Relaxed structures from a DFT study of the gas-phase oxidative addition Rh(EtCp) + SiH2Cl2 → Rh(SiH2Cl)(EtCp)Cl

They can include metastable forms and fragments. Learned potentials proposed many of the starting structures.

A free molecule (7 C, 2 Cl, 11 H, 1 Rh and 1 Si atoms, singlet), relaxed in ωB97X-D3(BJ):
22
pbc="F F F"
Rh 1.114 0.447 -0.619
C -1.54 0.919 1.758
H -1.162 1.751 1.145
H -0.941 0.882 2.681
H -2.579 1.14 2.046
C -1.472 -0.399 0.988
H -2.116 -0.355 0.095
H -1.861 -1.225 1.611
C -0.09 -0.784 0.545
C 0.235 -1.496 -0.667
H -0.464 -1.774 -1.453
C 1.641 -1.639 -0.695
H 2.221 -2.073 -1.51
C 2.179 -1.222 0.6
H 3.233 -1.228 0.876
C 1.135 -0.718 1.356
H 1.214 -0.247 2.335
Cl 1.307 2.668 -0.204
Si -0.201 1.312 -2.306
H 0.541 2.208 -3.222
H -1.407 1.995 -1.778
Cl -0.989 -0.161 -3.581

The reactants' complex (7 C, 2 Cl, 11 H, 1 Rh and 1 Si atoms, triplet), relaxed in ωB97X-D3(BJ):
22
pbc="F F F"
Rh 1.448 -0.464 -0.309
C -2.25 -0.813 -1.021
H -2.227 -1.882 -0.757
H -3.255 -0.587 -1.41
H -1.522 -0.649 -1.83
C -1.926 0.073 0.181
H -1.96 1.132 -0.117
H -2.702 -0.056 0.957
C -0.589 -0.197 0.816
C -0.028 -1.473 1.127
H -0.492 -2.437 0.922
C 1.23 -1.274 1.79
H 1.875 -2.054 2.194
C 1.454 0.13 1.872
H 2.32 0.623 2.311
C 0.342 0.79 1.26
H 0.214 1.868 1.164
Cl -0.025 2.387 -2.015
Si 1.727 1.344 -1.688
H 2.404 1.294 -2.999
H 1.005 -0.371 -1.858
Cl 2.956 2.614 -0.59
